Relaxed crystal structures

Mn2GaSi (P4/mmm), relaxed in r2SCAN:
{"group": "P4/mmm", "cell": {"a": 5.414, "c": 7.121}, "sites": [["Mn", "8r", 0.2548, 0.2548, 0.2417], ["Ga", "1a", 0, 0, 0], ["Ga", "1b", 0, 0, 0.5], ["Ga", "2e", 0, 0.5, 0.5], ["Si", "1c", 0.5, 0.5, 0], ["Si", "1d", 0.5, 0.5, 0.5], ["Si", "2f", 0, 0.5, 0]]}

Mn2GaSi (P21), relaxed in r2SCAN:
{"group": "P2_1", "cell": {"a": 4.786, "b": 4.724, "c": 4.729, "beta": 85.64}, "sites": [["Mn", "2a", 0.149, 0.137, 0.8954], ["Mn", "2a", 0.3708, 0.8535, 0.3982], ["Ga", "2a", 0.8446, 0.849, 0.5972], ["Si", "2a", 0.6501, 0.1567, 0.0843]]}

Mn2GaSi (P4/mmm), relaxed in r2SCAN:
{"group": "P4/mmm", "cell": {"a": 2.703, "c": 7.095}, "sites": [["Mn", "2h", 0.5, 0.5, 0.2329], ["Si", "1a", 0, 0, 0], ["Ga", "1b", 0, 0, 0.5]]}

Mn2GaSi (C2/m), relaxed in r2SCAN:
{"group": "C2/m", "cell": {"a": 11.339, "b": 4.01, "c": 5.271, "beta": 104.98}, "sites": [["Mn", "2a", 0, 0, 0], ["Mn", "2c", 0, 0, 0.5], ["Mn", "4i", 0.2077, 0, 0.3561], ["Ga", "4i", 0.203, 0, 0.8525], ["Si", "4i", 0.4228, 0, 0.6788]]}

Mn2GaSi (P-31m), relaxed in r2SCAN:
{"group": "P-31m", "cell": {"a": 7.018, "c": 15.671}, "sites": [["Mn", "2c", "1/3", "2/3", 0], ["Ga", "6k", 0.6143, 0, 0.0832], ["Ga", "6k", 0.2335, 0, 0.1363], ["Mn", "4h", "1/3", "2/3", 0.1799], ["Si", "6k", 0.4068, 0, 0.2778], ["Mn", "6k", 0.7606, 0, 0.2789], ["Mn", "4h", "1/3", "2/3", 0.3428], ["Si", "6k", 0.5982, 0, 0.4237], ["Mn", "6k", 0.2418, 0, 0.4253], ["Mn", "2d", "1/3", "2/3", 0.5]]}

Mn2GaSi (Cmcm), relaxed in r2SCAN:
{"group": "Cmcm", "cell": {"a": 12.651, "b": 6.979, "c": 4.891}, "sites": [["Mn", "8e", 0.3256, 0, 0], ["Mn", "8g", 0.1261, 0.876, 0.25], ["Si", "8g", 0.2981, 0.7021, 0.25], ["Ga", "4c", 0, 0.183, 0.25], ["Ga", "4c", 0, 0.5904, 0.25]]}

Mn2GaSi (I4/mmm), relaxed in r2SCAN:
{"group": "I4/mmm", "cell": {"a": 3.833, "c": 7.136}, "sites": [["Mn", "4d", 0, 0.5, 0.25], ["Ga", "2a", 0, 0, 0], ["Si", "2b", 0, 0, 0.5]]}

Mn2GaSi (P312), relaxed in r2SCAN:
{"group": "P312", "cell": {"a": 6.975, "c": 15.74}, "sites": [["Mn", "1a", 0, 0, 0], ["Mn", "1c", "1/3", "2/3", 0], ["Ga", "6l", 0.6238, 0.0238, 0.0733], ["Ga", "6l", 0.2412, -0.0072, 0.1345], ["Mn", "2h", "1/3", "2/3", 0.1797], ["Mn", "2i", "2/3", "1/3", 0.1805], ["Si", "6l", 0.4069, 0.0014, 0.2779], ["Mn", "6l", 0.7596, -0.0017, 0.278], ["Mn", "2h", "1/3", "2/3", 0.3431], ["Mn", "2i", "2/3", "1/3", 0.3446], ["Si", "6l", 0.598, -0.0004, 0.4237], ["Mn", "6l", 0.2419, 0.0004, 0.4254], ["Mn", "1d", "1/3", "2/3", 0.5], ["Mn", "1f", "2/3", "1/3", 0.5]]}

Mn2GaSi (P4mm), relaxed in r2SCAN:
{"group": "P4mm", "cell": {"a": 3.742, "c": 15.8}, "sites": [["Mn", "2c", 0.5, 0, 0], ["Si", "1a", 0, 0, 0.1016], ["Mn", "1b", 0.5, 0.5, 0.1346], ["Mn", "1a", 0, 0, 0.2591], ["Si", "1b", 0.5, 0.5, 0.2919], ["Mn", "2c", 0.5, 0, 0.3916], ["Si", "1a", 0, 0, 0.4899], ["Ga", "1b", 0.5, 0.5, 0.5063], ["Ga", "1a", 0, 0, 0.6452], ["Si", "1b", 0.5, 0.5, 0.6592], ["Mn", "2c", 0.5, 0, 0.7606], ["Ga", "1a", 0, 0, 0.8783], ["Ga", "1b", 0.5, 0.5, 0.8809]]}
